Relaxed point defects in HfZr3O8 (I-42m)

Each is one defect in a periodic cell, named by the atoms that it adds and removes. Nearby atoms may have rearranged, and its site needn't be the most stable one. Unless it was free, the lattice is the bulk crystal's, which may come from another functional.

One interstitial Ag atom (AgHf5O40Zr15, charge +3), loosely relaxed in r2SCAN:
61
Lattice="7.6267 2.5422 -5.2219 -2.5422 7.6267 -5.2219 7.6267 2.5422 5.2219" pbc="T T T"
Zr 5.081 7.625 -7.845
Zr 7.669 10.166 -7.839
O 3.828 8.87 -6.77
O 6.416 6.378 -6.71
O 1.344 8.909 -6.35
O 6.387 8.876 -6.336
O 3.798 6.356 -6.186
Zr 10.151 10.423 -5.363
Zr 5.096 10.103 -5.259
Hf 7.587 2.552 -5.214
Zr 5.08 4.995 -5.226
Hf 2.575 7.642 -5.186
Hf 7.359 7.558 -5.149
Ag 10.195 7.759 -4.808
O 8.704 9.047 -4.484
O 3.738 3.811 -4.235
O 8.867 3.811 -4.176
O 1.273 6.354 -4.236
O 3.817 8.905 -4.162
O 11.486 11.444 -4.156
O 6.276 6.294 -4.092
O 6.342 3.779 -3.764
O -1.262 6.349 -3.672
O 6.369 8.832 -3.69
O 3.783 6.405 -3.643
O 1.197 3.774 -3.507
O 11.141 8.883 -3.471
O 8.818 6.453 -3.435
Zr 7.635 4.997 -2.651
Zr 2.529 5.08 -2.727
Zr 5.094 2.523 -2.636
Zr 5.068 7.577 -2.551
Zr 7.57 10.206 -2.634
Zr 10.07 7.57 -2.156
O 3.961 3.965 -1.685
O 1.53 6.593 -1.731
O 1.345 1.415 -1.56
O 11.585 6.413 -1.59
O 3.775 8.959 -1.567
O 8.96 3.838 -1.531
O 6.464 6.331 -1.518
O 8.786 8.961 -1.528
O 6.46 3.757 -1.184
O 11.412 3.977 -1.14
O 14.062 6.361 -1.132
O 6.282 8.956 -1.069
O 4.044 6.543 -0.9
O 1.442 4.069 -0.822
O 8.969 6.413 -0.806
Hf 5.318 5.049 -0.189
Zr 2.578 2.341 -0.048
Zr 7.518 7.695 0.047
Hf 10.111 5 0.075
O 3.908 3.781 0.83
O 8.86 3.759 1.084
O 6.234 6.359 1.104
O 6.324 3.824 1.407
O 3.802 1.298 1.461
O 11.421 3.824 1.485
Zr 5.098 2.542 2.549
Zr 7.506 5.022 2.555

One interstitial Ag atom (AgHf5O40Zr15, charge -1), relaxed in r2SCAN:
61
Lattice="7.6267 2.5422 -5.2219 -2.5422 7.6267 -5.2219 7.6267 2.5422 5.2219" pbc="T T T"
Zr 5.182 7.59 -7.884
Zr 7.594 10.088 -7.834
O 4.152 9.2 -6.939
O 6.373 6.298 -6.802
O 6.479 8.826 -6.33
O 3.814 6.472 -6.083
O 1.278 8.781 -6.066
Zr 5.112 5.091 -5.277
Zr 5.117 10.137 -5.32
Zr 10.178 10.139 -5.314
Hf 7.608 7.555 -5.234
Hf 2.533 7.603 -4.914
O 8.919 8.764 -4.317
O 11.454 11.493 -4.339
O 8.96 3.721 -4.192
O 3.824 3.965 -4.158
O 1.241 6.268 -4.207
O 6.28 6.401 -4.207
O 3.845 8.936 -4.222
O -1.259 6.303 -3.761
O 6.365 8.903 -3.764
O 6.397 3.847 -3.732
O 8.827 6.259 -3.734
O 3.713 6.462 -3.504
O 11.737 8.498 -3.505
O 1.371 8.742 -3.492
Zr 5.129 2.62 -2.651
Zr 10.08 7.462 -2.654
Zr 7.528 10.179 -2.653
Zr 2.553 5.032 -2.58
Zr 5.117 7.666 -2.621
Zr 7.61 5.046 -2.542
Ag 10.169 10.141 -2.514
O 8.597 8.593 -1.683
O 1.238 1.294 -1.569
O 8.874 3.726 -1.602
O 1.362 6.393 -1.627
O 6.413 6.433 -1.628
O 3.727 8.82 -1.643
O 3.82 3.77 -1.493
O 11.415 6.36 -1.5
O 1.271 3.831 -1.087
O 6.361 3.917 -1.055
O 8.887 6.236 -1.069
O 13.965 6.304 -1.079
O 6.236 8.939 -1.11
O 11.391 3.836 -0.917
O 3.887 6.297 -0.936
Zr 2.482 2.496 -0.06
Zr 7.577 7.615 -0.094
Hf 0.008 0.036 -0.014
Hf 5.024 4.97 0.106
Hf 10.191 5.137 0.091
O 8.791 3.85 0.988
O 6.416 6.28 0.98
O 3.762 3.623 1.077
O 8.933 6.329 1.545
O 6.278 3.802 1.557
O 11.07 4.201 1.721
Zr 7.614 5.064 2.502
Zr 5.057 2.545 2.659

One interstitial Ag atom (AgHf5O40Zr15, charge -3), loosely relaxed in r2SCAN:
61
Lattice="7.6267 2.5422 -5.2219 -2.5422 7.6267 -5.2219 7.6267 2.5422 5.2219" pbc="T T T"
Zr 7.339 10.152 -7.922
Zr 4.982 7.717 -7.813
O 6.534 6.557 -7.097
O 8.754 8.986 -6.843
O 3.739 8.829 -6.664
O 6.249 8.966 -6.367
O 3.98 6.401 -6.274
Hf 7.528 7.714 -5.49
Hf 2.604 7.575 -5.271
Zr 5.076 4.992 -5.197
Zr 10.047 10.2 -5.18
Hf 12.586 12.628 -5.158
O 6.372 6.428 -4.477
O 8.837 8.827 -4.271
O 8.823 3.706 -4.24
O 1.235 6.48 -4.186
O 3.785 3.827 -4.105
O 3.705 8.886 -4.113
O 11.364 11.383 -4.087
O 6.179 3.731 -3.8
O -1.281 6.15 -3.793
O 6.169 9.01 -3.793
O 3.745 6.373 -3.734
O 11.546 8.869 -3.724
O 8.833 11.412 -3.559
O 1.277 3.85 -3.548
O 9.244 5.958 -3.386
Zr 7.588 4.58 -2.617
Zr 2.495 5.154 -2.589
Ag 7.598 7.218 -2.622
Zr 4.987 7.643 -2.642
Zr 10.294 7.589 -2.569
Zr 7.556 10.033 -2.591
Zr 5.016 2.506 -2.494
O 5.791 5.85 -1.965
O 9.241 9.252 -1.655
O 1.497 1.413 -1.591
O 3.761 3.887 -1.558
O 11.758 6.512 -1.604
O 3.847 8.974 -1.49
O 9.048 3.975 -1.325
O 3.624 6.432 -1.058
O 6.259 3.713 -1.014
O 14.238 6.513 -0.985
O 6.352 9.053 -1.004
O 1.314 3.934 -0.9
O 11.569 4.039 -0.882
O 3.975 1.452 -0.829
O 9.398 6.691 -0.761
Hf 4.981 5.15 -0.144
Zr 7.562 2.571 0.047
Zr 7.706 7.669 0.02
Zr 2.531 2.554 0.067
Hf 10.151 5.08 0.165
O 6.551 6.133 0.621
O 3.92 3.829 1.018
O 8.86 3.857 1.116
O 6.427 3.715 1.627
O 3.628 1.35 1.729
Zr 5.034 2.487 2.567
Zr 7.664 5.004 2.618

One interstitial Ag atom (AgHf5O40Zr15, charge -2, atomic moments summing to 0.8 μB), loosely relaxed in r2SCAN:
61
Lattice="7.6267 2.5422 -5.2219 -2.5422 7.6267 -5.2219 7.6267 2.5422 5.2219" pbc="T T T"
Zr 5.027 7.596 -8.037
Zr 7.577 10.252 -7.819
O 6.558 6.623 -7.132
O 3.761 8.74 -6.923
O 8.748 8.804 -6.859
O 4.077 6.241 -6.378
O 6.276 9.124 -6.341
O 8.728 11.252 -6.118
Hf 7.456 7.714 -5.509
Hf 2.743 7.565 -5.404
Hf 12.643 12.645 -5.23
Zr 5.06 4.91 -5.109
Zr 10.036 10.087 -5.125
O 6.457 6.244 -4.495
O 11.545 11.23 -4.338
O 1.277 6.692 -4.178
O 8.755 8.758 -4.245
O 3.727 8.975 -4.224
O 8.783 3.715 -4.109
O 3.74 3.768 -3.962
O 3.762 6.369 -3.869
O 6.234 3.519 -3.785
O 11.392 8.818 -3.771
O 6.186 8.986 -3.763
O -1.243 6.354 -3.671
O 8.983 11.373 -3.576
O 1.143 4.002 -3.527
O 9.215 6.004 -3.335
Zr 7.459 4.793 -2.685
Zr 2.558 5.158 -2.618
Zr 4.972 7.578 -2.636
Zr 7.608 10.082 -2.593
Ag 7.592 7.339 -2.542
Zr 10.353 7.499 -2.491
Zr 4.917 2.531 -2.398
O 5.549 5.596 -2.14
O 9.268 9.214 -1.657
O 3.856 9.023 -1.602
O 1.513 1.379 -1.465
O 3.621 3.832 -1.419
O 11.64 6.172 -1.38
O 8.827 4.051 -1.343
O 3.619 6.449 -1.134
O 14.159 6.497 -1.067
O 6.247 3.634 -1.02
O 6.439 9.12 -0.985
O 4.002 1.436 -0.786
O 1.192 3.794 -0.833
O 9.393 6.758 -0.673
Hf 4.974 5.128 -0.175
Hf 10.224 5.076 0.037
Zr 7.695 2.701 0.111
Zr 7.727 7.803 0.099
Zr 2.534 2.54 0.179
O 6.219 6.506 0.512
O 3.964 3.861 1.111
O 8.997 3.915 1.206
O 6.489 3.969 1.542
O 3.643 1.527 1.824
Zr 5.224 2.636 2.475
Zr 7.811 5.087 2.773

One interstitial Ag atom (AgHf5O40Zr15, atomic moments summing to 0.9 μB), loosely relaxed in r2SCAN:
61
Lattice="7.6267 2.5422 -5.2219 -2.5422 7.6267 -5.2219 7.6267 2.5422 5.2219" pbc="T T T"
Zr 5.223 7.592 -7.86
Zr 7.592 10.112 -7.844
O 4.091 9.146 -6.922
O 6.375 6.293 -6.785
O 6.463 8.823 -6.322
O 3.801 6.473 -6.123
O 1.283 8.768 -6.105
Zr 10.18 10.139 -5.383
Zr 5.098 5.103 -5.265
Zr 5.104 10.135 -5.32
Hf 7.606 2.555 -5.218
Hf 7.635 7.578 -5.217
Hf 2.537 7.607 -4.935
O 8.947 8.813 -4.295
O 11.417 11.459 -4.306
O 8.946 3.725 -4.188
O 1.247 6.27 -4.212
O 6.297 6.398 -4.204
O 3.838 8.938 -4.207
O 3.829 3.918 -4.147
O -1.266 6.318 -3.75
O 6.363 8.886 -3.755
O 6.402 3.84 -3.725
O 8.833 6.267 -3.724
O 3.732 6.431 -3.545
O 11.643 8.609 -3.528
O 1.352 8.771 -3.532
Zr 5.119 2.667 -2.631
Zr 2.543 5.027 -2.588
Zr 7.613 5.046 -2.551
Zr 10.098 7.416 -2.636
Zr 5.117 7.634 -2.625
Zr 7.47 10.172 -2.631
Ag 10.157 10.161 -2.579
O 8.66 8.637 -1.699
O 1.23 1.3 -1.552
O 8.857 3.721 -1.588
O 1.344 6.383 -1.629
O 6.433 6.435 -1.617
O 3.756 8.833 -1.63
O 3.8 3.77 -1.484
O 11.432 6.36 -1.496
O 1.276 3.832 -1.071
O 6.339 3.909 -1.053
O 8.912 6.241 -1.062
O 13.957 6.3 -1.064
O 6.259 8.942 -1.101
O 11.387 3.839 -0.965
O 3.898 6.299 -0.981
Zr 2.499 2.484 -0.05
Zr 7.594 7.613 -0.098
Hf 5.026 4.997 0.113
Hf 10.195 5.106 0.101
O 8.809 3.824 1.015
O 6.396 6.31 1.002
O 3.761 3.669 1.088
O 8.936 6.309 1.547
O 6.272 3.827 1.559
O 11.154 4.089 1.691
Zr 7.612 5.065 2.524
Zr 5.071 2.543 2.653

One interstitial Ag atom (AgHf12O96Zr36, charge +1), relaxed in r2SCAN:
145
Lattice="-7.6267 -7.6267 -5.2219 7.6267 -7.6267 -5.2219 5.0844 -5.0844 10.4438" pbc="T T T"
O 1.255 -14.007 -9.442
O -1.286 -13.952 -8.881
Zr -0.018 -12.678 -7.856
O 1.324 -13.918 -6.88
O 3.755 -11.5 -6.88
O -1.298 -11.457 -6.771
O 1.269 -16.503 -6.281
O -1.252 -13.983 -6.271
O 1.234 -11.397 -6.268
O -3.814 -11.431 -6.248
Hf 2.539 -12.705 -5.478
Zr -5.082 -10.165 -5.202
Zr 5.097 -10.17 -5.221
Zr -0.012 -10.155 -5.145
O 1.33 -13.927 -4.317
O 3.759 -11.503 -4.312
O 3.781 -16.615 -4.185
O -1.342 -11.484 -4.176
O -3.79 -8.865 -4.179
O 6.384 -8.875 -4.2
O 1.317 -8.818 -4.176
O -1.285 -6.381 -4.174
O 3.789 -6.376 -4.2
O 6.364 -11.4 -3.69
O -6.329 -8.913 -3.67
O 3.861 -8.891 -3.687
O -3.861 -11.39 -3.643
O -1.244 -8.924 -3.61
O -3.82 -6.336 -3.647
O 1.232 -6.297 -3.644
O 4.029 -14.201 -3.514
O 1.075 -11.239 -3.525
Zr 2.561 -15.456 -2.605
Zr -0.187 -12.71 -2.605
Ag 2.549 -12.72 -2.626
Zr 5.277 -12.717 -2.606
Zr -2.573 -10.152 -2.601
Zr 7.651 -10.15 -2.622
Zr 2.54 -9.981 -2.607
Zr -5.064 -7.635 -2.638
Zr -0.013 -7.596 -2.606
Zr 5.1 -7.603 -2.611
Zr -2.509 -5.09 -2.635
Zr 2.54 -5.069 -2.626
O 1.109 -14.169 -1.676
O 3.988 -11.267 -1.661
O -3.834 -8.913 -1.555
O 6.338 -8.919 -1.582
O -1.256 -6.353 -1.552
O 3.851 -6.306 -1.587
O 1.257 -3.806 -1.583
O 3.846 -16.583 -1.528
O 6.399 -14.007 -1.53
O -1.311 -11.423 -1.529
O 1.258 -8.855 -1.527
O -1.298 -3.845 -1.053
O 6.404 -11.453 -1.037
O -1.263 -8.909 -1.003
O 3.813 -8.838 -1.04
O -3.786 -6.393 -1.029
O 1.29 -6.32 -1.029
O 3.799 -13.976 -0.9
O 1.292 -11.465 -0.914
Hf 0.013 -15.259 -0.081
Hf 5.092 -10.163 -0.079
Hf 0.011 -5.063 -0.051
Hf 5.075 -5.1 -0.054
Hf 5.113 -15.275 -0.006
Zr 7.651 -12.733 0.036
Hf -0.006 -10.166 -0.002
Zr 2.523 -7.604 0.045
Zr 7.623 -7.628 0.014
Zr -2.529 -7.639 0.063
Zr 2.551 -12.711 0.215
O 3.842 -16.488 1.048
O 1.216 -14.023 1.038
O 6.32 -14.007 1.05
O -1.228 -11.418 1.049
O 3.865 -11.386 1.043
O 8.944 -11.436 1.023
O 1.249 -8.935 1.046
O 6.343 -8.931 1.008
O -1.189 -6.317 1.043
O 3.83 -6.312 1.021
O 1.248 -3.836 1.016
O 8.871 -8.92 1.531
O 6.348 -6.399 1.535
O 1.305 -16.55 1.566
O 6.373 -16.535 1.554
O 8.871 -13.961 1.562
O 6.389 -11.479 1.565
O -1.284 -8.883 1.58
O 3.786 -8.865 1.558
O 1.322 -6.397 1.582
O 3.752 -13.923 1.68
O 1.328 -11.493 1.658
Zr 2.519 -15.275 2.649
Zr 7.61 -15.222 2.592
Zr -0.017 -12.736 2.631
Zr 5.1 -12.7 2.65
Zr 10.183 -12.73 2.61
Zr -2.508 -10.207 2.604
Zr 2.568 -10.163 2.635
Zr 7.61 -10.204 2.604
Zr 0.035 -7.65 2.61
Zr 5.061 -7.649 2.607
Zr 2.555 -5.081 2.609
O 8.88 -11.494 3.639
O 6.38 -8.883 3.629
O 3.808 -6.365 3.642
O 1.294 -3.785 3.64
O 1.269 -13.979 3.673
O 6.372 -13.951 3.673
O -1.267 -11.449 3.659
O 3.825 -11.435 3.679
O 1.299 -8.89 3.652
O 8.879 -14.023 4.177
O 11.435 -11.49 4.196
O 1.29 -11.438 4.221
O 6.377 -11.425 4.19
O 8.917 -8.957 4.184
O -1.258 -8.89 4.185
O 3.829 -8.884 4.179
O 1.294 -6.355 4.192
O 6.329 -6.343 4.191
O 3.792 -3.82 4.204
O 3.808 -13.972 4.256
Hf -2.529 -12.716 5.204
Hf 2.54 -12.699 5.218
Hf 7.655 -12.704 5.167
Zr 0.012 -10.17 5.241
Zr 5.098 -10.163 5.248
Hf 2.548 -7.631 5.189
Hf 2.511 -2.55 5.165
Zr 10.194 -10.192 5.257
Zr 5.066 -5.076 5.262
O 1.305 -8.874 6.223
O 6.39 -8.858 6.224
O 3.782 -6.394 6.248
O 3.851 -8.928 6.772
O 6.314 -6.32 6.791
O 3.872 -3.882 6.812
Zr 5.087 -7.621 7.808
O 3.802 -6.393 8.871
O 6.348 -6.347 9.407

One interstitial Ag atom (AgHf12O96Zr36, charge +2, atomic moments summing to 0.9 μB), loosely relaxed in r2SCAN:
145
Lattice="-7.6267 -7.6267 -5.2219 7.6267 -7.6267 -5.2219 5.0844 -5.0844 10.4438" pbc="T T T"
O 1.22 -13.989 -9.468
Zr -0.077 -12.657 -7.883
O 1.287 -13.92 -6.944
O 3.689 -11.513 -6.904
O -1.376 -11.472 -6.788
O 1.254 -16.504 -6.284
O 1.146 -11.391 -6.295
Hf 2.457 -12.739 -5.619
Zr 5.074 -10.126 -5.188
Zr -0.044 -10.121 -5.145
O 1.301 -13.94 -4.368
O 3.67 -11.555 -4.381
O 3.775 -16.586 -4.183
O -1.329 -11.505 -4.177
O -3.825 -8.863 -4.186
O 6.351 -8.843 -4.186
O -1.324 -6.393 -4.167
O 3.753 -6.374 -4.183
O 1.288 -8.825 -4.136
O 6.312 -11.38 -3.664
O 3.844 -8.917 -3.656
O -3.855 -6.33 -3.66
O 6.285 -6.301 -3.674
O -1.268 -8.939 -3.618
O 1.195 -6.314 -3.619
O 4.052 -14.193 -3.455
O 1.078 -11.232 -3.482
Ag 2.638 -12.643 -2.904
Zr -5.078 -7.661 -2.657
Zr 2.567 -15.468 -2.614
Zr -0.187 -12.711 -2.62
Zr -2.585 -10.174 -2.597
Zr 7.645 -10.16 -2.608
Zr -0.073 -7.593 -2.6
Zr 5.085 -7.607 -2.604
Zr -2.546 -5.085 -2.635
Zr 2.494 -5.083 -2.578
Zr 5.348 -12.755 -2.49
Zr 2.495 -9.934 -2.507
O 1.426 -13.868 -1.694
O 4.01 -11.257 -1.695
O -3.871 -8.947 -1.563
O 6.317 -8.923 -1.566
O 3.816 -6.329 -1.569
O 1.203 -3.795 -1.552
O 3.854 -16.564 -1.531
O 6.543 -14.005 -1.482
O -1.275 -11.405 -1.533
O 1.23 -8.766 -1.487
O -1.286 -6.335 -1.528
O 6.35 -6.363 -1.058
O 1.323 -16.429 -1.037
O -1.116 -13.93 -1.025
O 6.424 -11.466 -1.008
O -1.286 -8.895 -1.008
O 3.782 -8.845 -1.012
O -3.816 -6.436 -1.048
O 1.274 -6.27 -0.987
O -1.359 -3.829 -1.034
O 3.751 -3.828 -1.024
O 3.986 -13.866 -0.896
O 1.399 -11.312 -0.919
Hf 5.075 -10.178 -0.083
Hf 5.055 -5.089 -0.069
Hf 5.136 -15.285 0.015
Hf -0.006 -10.154 -0.001
Zr 7.587 -7.649 0.001
Hf -0.031 -5.027 -0.034
Zr 2.497 -2.548 0.017
Zr 2.544 -12.732 0.128
Zr 7.704 -12.747 0.059
Zr -2.512 -7.621 0.07
Zr 2.509 -7.57 0.067
O 3.806 -16.469 1.034
O 1.221 -14.028 1
O -1.201 -11.438 1.039
O 3.869 -11.399 1.022
O 8.977 -11.427 1.046
O 6.328 -8.951 1.031
O 3.839 -6.305 1.042
O 1.215 -3.833 1.048
O 6.327 -14 1.077
O 1.253 -8.941 1.068
O -1.184 -6.318 1.081
O 6.345 -16.522 1.545
O 8.858 -8.908 1.538
O 6.368 -6.425 1.542
O 1.261 -1.286 1.54
O 8.862 -13.946 1.6
O -3.724 -11.513 1.583
O 1.336 -11.513 1.632
O 6.406 -11.492 1.581
O -1.282 -8.883 1.563
O 3.785 -8.868 1.568
O 1.347 -6.412 1.625
O 3.757 -3.76 1.576
O 3.731 -13.923 1.667
Zr 2.486 -15.262 2.625
Zr 7.569 -15.188 2.6
Zr -0.021 -12.726 2.608
Zr 5.073 -12.701 2.626
Zr 10.179 -12.681 2.615
Zr -2.507 -10.2 2.602
Zr 2.557 -10.181 2.611
Zr 7.589 -10.197 2.602
Zr 0.065 -7.688 2.603
Zr 5.078 -7.683 2.598
Zr 2.589 -5.103 2.647
O -1.278 -11.455 3.643
O 1.233 -13.988 3.661
O 6.327 -13.944 3.708
O 3.821 -11.432 3.68
O 8.902 -11.409 3.667
O 1.321 -8.897 3.671
O 6.409 -8.864 3.674
O 3.953 -6.321 3.657
O 1.31 -3.778 3.654
O 3.771 -13.979 4.247
O 8.835 -14 4.204
O 11.422 -11.47 4.187
O 1.273 -11.444 4.198
O 6.376 -11.413 4.206
O -1.256 -8.893 4.17
O 3.853 -8.875 4.185
O 1.423 -6.322 4.232
O 3.818 -3.822 4.212
Hf 2.523 -2.539 5.147
Hf -2.548 -12.703 5.198
Hf 2.499 -12.709 5.209
Hf 7.611 -12.704 5.207
Zr 0.002 -10.175 5.236
Hf 2.575 -7.667 5.227
Zr 5.063 -10.2 5.256
Zr 10.151 -10.19 5.25
Hf 7.577 -7.698 5.258
Zr 5.089 -5.105 5.252
O 1.287 -8.872 6.226
O 6.336 -8.893 6.277
O 3.793 -6.392 6.268
O 3.812 -8.93 6.786
O 8.869 -8.922 6.787
O 6.323 -6.366 6.785
Zr 5.044 -7.607 7.839
O 3.745 -6.391 8.898
O 6.3 -6.35 9.396

One interstitial Zn atom (Hf5O40ZnZr15), loosely relaxed in r2SCAN:
61
Lattice="7.6267 2.5422 -5.2219 -2.5422 7.6267 -5.2219 7.6267 2.5422 5.2219" pbc="T T T"
Zr 5.063 7.581 -7.861
Zr 7.609 10.115 -7.835
O 6.547 6.435 -6.954
O 3.882 8.931 -6.742
O 4.05 6.441 -6.231
O 6.383 8.913 -6.242
Hf 7.689 7.566 -5.543
Hf 2.614 7.605 -5.279
Zr 5.109 5.069 -5.176
Zr 5.082 10.122 -5.151
Zr 10.13 10.201 -5.157
O 1.266 6.412 -4.285
O 6.461 6.444 -4.326
O 8.803 8.861 -4.336
O 3.775 3.807 -4.188
O 8.82 3.71 -4.1
O 3.691 8.913 -4.109
O 11.454 11.433 -4.126
O 6.299 3.789 -3.653
O 3.793 6.357 -3.702
O 11.392 8.891 -3.678
O 8.955 6.164 -3.626
O -1.25 6.296 -3.629
O 6.1 9.016 -3.561
O 8.906 11.423 -3.619
Zn 7.49 7.505 -2.772
Zr 2.561 5.016 -2.674
Zr 7.625 4.837 -2.553
Zr 10.102 7.625 -2.608
Zr 4.803 7.703 -2.562
Zr 7.64 10.08 -2.576
Zr 5.059 2.484 -2.537
O 1.261 6.282 -1.677
O 6.26 6.297 -1.74
O 9.337 9.305 -1.664
O 3.963 3.976 -1.621
O 1.319 1.228 -1.467
O 8.925 3.763 -1.479
O 11.44 6.402 -1.527
O 3.727 9.009 -1.477
O 1.426 3.774 -1.098
O 6.409 3.845 -0.988
O 11.4 3.804 -0.998
O 8.931 6.339 -0.989
O 14.046 6.43 -1.018
O 3.792 6.455 -1.041
O 6.297 8.91 -0.96
O 3.937 1.457 -0.935
Hf 5.02 5.088 -0.06
Hf 10.16 5.065 0.02
Hf 15.2 5.067 0.01
Zr 7.591 7.603 0.033
Zr 2.504 2.452 0.106
O 6.278 6.347 0.92
O 3.821 3.835 1.026
O 8.918 3.836 1.093
O 3.694 1.336 1.643
O 6.353 3.809 1.588
O 8.859 6.364 1.551
Zr 4.997 2.614 2.59
Zr 7.702 4.976 2.606

One interstitial Zn atom (Hf5O40ZnZr15, charge -2), loosely relaxed in r2SCAN:
61
Lattice="7.6267 2.5422 -5.2219 -2.5422 7.6267 -5.2219 7.6267 2.5422 5.2219" pbc="T T T"
O 6.603 8.681 -8.524
Zr 5.049 7.419 -8.017
Zr 7.635 10.204 -7.665
O 6.483 6.462 -6.899
O 3.981 8.799 -6.772
O 3.824 6.271 -6.442
O 8.721 11.259 -6.106
O 6.501 9.024 -5.741
Hf 7.767 7.546 -5.359
Hf 2.68 7.573 -5.354
Zr 5.08 5.055 -5.27
Zr 10.147 10.162 -5.168
O 6.744 5.991 -4.491
O 3.621 3.949 -4.313
O 8.908 8.848 -4.182
O 3.625 8.978 -4.216
O 8.817 3.504 -4.088
O 1.47 6.492 -4.107
O 11.596 11.315 -4.148
O 6.216 3.666 -3.856
O 4.01 6.432 -3.867
O 11.375 8.71 -3.799
O 9.005 11.402 -3.598
O 1.101 4.029 -3.514
O 9.359 5.861 -3.52
O 5.543 9.762 -3.128
Zr 7.597 4.96 -2.721
Zr 2.629 5.142 -2.669
Zn 7.299 7.517 -2.709
Zr 7.518 10.153 -2.664
Zr 9.949 7.571 -2.585
Zr 4.812 7.849 -2.567
Zr 5.189 2.428 -2.518
O 6.083 6.173 -1.882
O 4.029 3.974 -1.804
O 11.415 6.252 -1.626
O 8.871 3.849 -1.454
O 1.253 6.248 -1.538
O 1.345 1.258 -1.375
O 3.56 9.041 -1.426
O 8.861 9.023 -1.426
O 14.014 6.439 -1.239
O 3.733 6.455 -1.161
O 6.386 3.76 -1.142
O 3.994 1.344 -0.992
O 1.5 3.758 -1.013
O 8.853 6.425 -0.887
O 6.213 8.81 -0.804
Hf 5.077 5.11 -0.211
Hf 10.191 5.127 -0.112
Hf 15.095 5.115 -0.099
Zr 2.548 2.319 0.143
Zr 7.653 2.687 0.107
Zr 7.695 7.793 0.245
O 4.05 3.652 0.77
O 6.186 6.507 0.785
O 9.018 4.056 1.135
O 6.389 4.087 1.409
O 3.707 1.338 1.729
Zr 5.125 2.745 2.383
Zr 7.777 5.055 2.676

One interstitial Zn atom (Hf5O40ZnZr15, charge -4), loosely relaxed in r2SCAN:
61
Lattice="7.6267 2.5422 -5.2219 -2.5422 7.6267 -5.2219 7.6267 2.5422 5.2219" pbc="T T T"
Zr 5.114 7.61 -7.755
Zr 7.483 10.137 -7.733
O 4.312 9.438 -6.978
O 6.548 6.354 -6.848
O 6.441 8.818 -6.254
O 6.677 3.983 -5.979
O 4.169 6.609 -6.042
Hf 7.661 7.439 -5.37
Zr 10.06 10.165 -5.276
Hf 2.501 7.463 -5.217
Zr 5.055 10.113 -5.161
Zr 5.14 5.055 -5.144
O 8.499 9.017 -4.458
O 3.545 4.024 -4.387
O 1.358 6.065 -4.333
O 3.61 8.92 -4.312
O 11.376 11.546 -4.271
O 6.272 6.534 -4.211
O 8.694 3.7 -4.001
O 8.723 6.357 -3.829
O 1.209 8.519 -3.775
O -1.23 6.324 -3.74
O 3.715 6.428 -3.558
O 11.408 8.614 -3.605
O 6.101 9.028 -3.611
O 6.101 4.013 -3.464
Zr 7.67 10.103 -2.753
Zr 2.484 4.951 -2.725
Zn 10.222 9.928 -2.683
Zr 10.228 7.087 -2.646
Zr 5.058 7.613 -2.614
Zr 5.105 2.435 -2.524
Zr 7.625 4.979 -2.51
O 4.004 4.028 -1.679
O 1.319 6.333 -1.709
O 8.971 8.712 -1.652
O 6.398 6.401 -1.621
O 11.826 6.498 -1.577
O 3.83 9.045 -1.625
O 1.414 1.175 -1.428
O 8.862 3.726 -1.362
O 1.459 3.755 -1.096
O 11.381 3.85 -1.097
O 8.916 6.259 -1.093
O 6.404 8.841 -1.085
O 3.968 1.405 -0.951
O 3.918 6.542 -0.952
O 6.482 4.051 -0.8
Hf 5.138 10.014 -0.062
Hf 4.981 5.108 -0.015
Zr 7.566 7.495 -0.018
Hf 10.072 5.002 0.064
Zr 2.443 2.337 0.172
O 3.855 3.659 0.928
O 6.215 6.374 1.011
O 8.837 3.798 1.136
O 8.768 6.222 1.533
O 11.167 4.194 1.565
O 6.323 3.727 1.757
Zr 4.859 2.365 2.464
Zr 7.657 4.87 2.709

One interstitial Zn atom (Hf5O40ZnZr15, charge -3, atomic moments summing to 0.8 μB), loosely relaxed in r2SCAN:
61
Lattice="7.6267 2.5422 -5.2219 -2.5422 7.6267 -5.2219 7.6267 2.5422 5.2219" pbc="T T T"
Zr 5.12 7.472 -8.041
Zr 7.612 10.234 -7.652
O 6.645 6.498 -7.083
O 3.989 8.766 -6.771
O 3.972 6.253 -6.425
O 6.451 9.07 -6.063
O 8.587 11.178 -5.916
Hf 7.685 7.573 -5.558
Hf 2.762 7.535 -5.385
Zr 5.025 4.958 -5.194
Zr 10.148 10.203 -5.072
O 6.769 5.968 -4.573
O 8.921 8.708 -4.285
O 3.699 3.744 -4.191
O 3.643 8.942 -4.16
O 11.669 11.358 -4.16
O 8.807 3.538 -4.08
O 1.504 6.492 -4.126
O 4.002 6.349 -3.85
O 6.232 3.64 -3.826
O 1.182 3.889 -3.673
O 11.356 8.823 -3.739
O 9.23 5.924 -3.52
O -0.975 6.195 -3.444
O 9.116 11.155 -3.364
Zn 7.11 7.443 -2.997
O 5.219 10.015 -2.811
Zr 7.547 4.878 -2.748
Zr 2.607 5.105 -2.658
Zr 7.416 9.923 -2.709
Zr 9.888 7.629 -2.631
Zr 5.138 2.399 -2.465
Zr 4.687 7.863 -2.5
O 6.045 6.116 -1.976
O 4.031 3.989 -1.731
O 1.228 6.228 -1.629
O 8.85 3.934 -1.459
O 11.431 6.239 -1.528
O 8.985 9.143 -1.41
O 1.521 1.244 -1.321
O 3.404 9.063 -1.326
O 14.044 6.511 -1.221
O 1.515 3.749 -1.074
O 6.402 3.707 -1.101
O 3.7 6.454 -1.125
O 8.869 6.506 -0.977
O 6.244 8.822 -0.921
O 4.172 1.508 -0.751
Hf 5.092 5.119 -0.208
Hf 10.083 5.174 -0.12
Zr 2.584 2.361 0.201
Zr 7.663 2.606 0.172
Zr 7.718 7.836 0.156
O 6.135 6.622 0.638
O 3.985 3.795 0.904
O 9.085 3.893 1.132
O 6.394 4.199 1.36
O 3.681 1.462 1.884
Zr 5.191 2.824 2.416
Zr 7.896 4.93 2.692
Hf 7.516 2.574 5.052
